Relaxed structures: RaAgSF

In RaAgSF, every Ag atom was replaced by Na or Au. Each began in the structure of RaAgSF, and the atoms and the lattice relaxed within its symmetry.

RaAgSF (P4/nmm), relaxed in SCAN (VASP):
{"group": "P4/nmm", "origin": 2, "cell": {"a": 4.316, "c": 9.503}, "sites": [["Ag", "2a", 0.25, 0.75, 0], ["F", "2b", 0.25, 0.75, 0.5], ["Ra", "2c", 0.25, 0.25, 0.6712], ["S", "2c", 0.25, 0.25, 0.1672]]}

RaAgSF (P4/nmm), relaxed in MS-PBEl (VASP):
{"group": "P4/nmm", "origin": 2, "cell": {"a": 4.35, "c": 9.593}, "sites": [["Ag", "2a", 0.25, 0.75, 0], ["F", "2b", 0.25, 0.75, 0.5], ["Ra", "2c", 0.25, 0.25, 0.6719], ["S", "2c", 0.25, 0.25, 0.1661]]}

RaNaSF (P4/nmm), relaxed in PBEsol (our DFT code):
{"group": "P4/nmm", "origin": 2, "cell": {"a": 4.363, "c": 9.776}, "sites": [["F", "2b", 0.25, 0.75, 0.5], ["Na", "2a", 0.25, 0.75, 0], ["Ra", "2c", 0.25, 0.25, 0.6615], ["S", "2c", 0.25, 0.25, 0.1747]]}

RaNaSF (P4/nmm), relaxed in r2SCAN (our DFT code):
{"group": "P4/nmm", "origin": 2, "cell": {"a": 4.41, "c": 9.851}, "sites": [["F", "2b", 0.25, 0.75, 0.5], ["Na", "2a", 0.25, 0.75, 0], ["Ra", "2c", 0.25, 0.25, 0.6616], ["S", "2c", 0.25, 0.25, 0.1713]]}

RaNaSF (P4/nmm), relaxed in MS-PBEl (VASP):
{"group": "P4/nmm", "origin": 2, "cell": {"a": 4.442, "c": 9.979}, "sites": [["F", "2b", 0.25, 0.75, 0.5], ["Na", "2a", 0.25, 0.75, 0], ["Ra", "2c", 0.25, 0.25, 0.661], ["S", "2c", 0.25, 0.25, 0.1714]]}

RaNaSF (P4/nmm), relaxed in HISS (our DFT code):
{"group": "P4/nmm", "origin": 2, "cell": {"a": 4.386, "c": 9.881}, "sites": [["F", "2b", 0.25, 0.75, 0.5], ["Na", "2a", 0.25, 0.75, 0], ["Ra", "2c", 0.25, 0.25, 0.6616], ["S", "2c", 0.25, 0.25, 0.1716]]}

RaAuSF (P4/nmm), relaxed in PBEsol (our DFT code):
{"group": "P4/nmm", "origin": 2, "cell": {"a": 4.291, "c": 9.237}, "sites": [["Au", "2a", 0.25, 0.75, 0], ["F", "2b", 0.25, 0.75, 0.5], ["Ra", "2c", 0.25, 0.25, 0.6751], ["S", "2c", 0.25, 0.25, 0.1689]]}

RaAuSF (P4/nmm), relaxed in SCAN (VASP):
{"group": "P4/nmm", "origin": 2, "cell": {"a": 4.34, "c": 9.274}, "sites": [["Au", "2a", 0.25, 0.75, 0], ["F", "2b", 0.25, 0.75, 0.5], ["Ra", "2c", 0.25, 0.25, 0.6741], ["S", "2c", 0.25, 0.25, 0.1681]]}

RaAuSF (P4/nmm), relaxed in MS-PBEl (VASP):
{"group": "P4/nmm", "origin": 2, "cell": {"a": 4.35, "c": 9.413}, "sites": [["Au", "2a", 0.25, 0.75, 0], ["F", "2b", 0.25, 0.75, 0.5], ["Ra", "2c", 0.25, 0.25, 0.6754], ["S", "2c", 0.25, 0.25, 0.1662]]}

RaAuSF (P4/nmm), relaxed in HISS (our DFT code):
{"group": "P4/nmm", "origin": 2, "cell": {"a": 4.333, "c": 9.4}, "sites": [["Au", "2a", 0.25, 0.75, 0], ["F", "2b", 0.25, 0.75, 0.5], ["Ra", "2c", 0.25, 0.25, 0.6728], ["S", "2c", 0.25, 0.25, 0.1674]]}

RaAuSF (P4/nmm), held on the lattice of RaAgSF, relaxed in HSE06 (our DFT code):
{"group": "P4/nmm", "origin": 2, "cell": {"a": 4.341, "c": 9.552}, "sites": [["Au", "2a", 0.25, 0.75, 0], ["F", "2b", 0.25, 0.75, 0.5], ["Ra", "2c", 0.25, 0.25, 0.6726], ["S", "2c", 0.25, 0.25, 0.1672]]}

RaAuSF (P4/nmm), held on the lattice of RaAgSF, relaxed in PBEsol (our DFT code):
{"group": "P4/nmm", "origin": 2, "cell": {"a": 4.275, "c": 9.371}, "sites": [["Au", "2a", 0.25, 0.75, 0], ["F", "2b", 0.25, 0.75, 0.5], ["Ra", "2c", 0.25, 0.25, 0.6747], ["S", "2c", 0.25, 0.25, 0.1686]]}

RaAuSF (P4/nmm), held on the lattice of RaAgSF, relaxed in r2SCAN (our DFT code):
{"group": "P4/nmm", "origin": 2, "cell": {"a": 4.336, "c": 9.537}, "sites": [["Au", "2a", 0.25, 0.75, 0], ["F", "2b", 0.25, 0.75, 0.5], ["Ra", "2c", 0.25, 0.25, 0.6727], ["S", "2c", 0.25, 0.25, 0.1695]]}

RaAuSF (P4/nmm), held on the lattice of RaAgSF, relaxed in MS-PBEl (VASP):
{"group": "P4/nmm", "origin": 2, "cell": {"a": 4.35, "c": 9.592}, "sites": [["Au", "2a", 0.25, 0.75, 0], ["F", "2b", 0.25, 0.75, 0.5], ["Ra", "2c", 0.25, 0.25, 0.6747], ["S", "2c", 0.25, 0.25, 0.1653]]}

RaAuSF (P4/nmm), held on the lattice of RaAgSF, relaxed in HISS (our DFT code):
{"group": "P4/nmm", "origin": 2, "cell": {"a": 4.327, "c": 9.552}, "sites": [["Au", "2a", 0.25, 0.75, 0], ["F", "2b", 0.25, 0.75, 0.5], ["Ra", "2c", 0.25, 0.25, 0.6722], ["S", "2c", 0.25, 0.25, 0.1668]]}
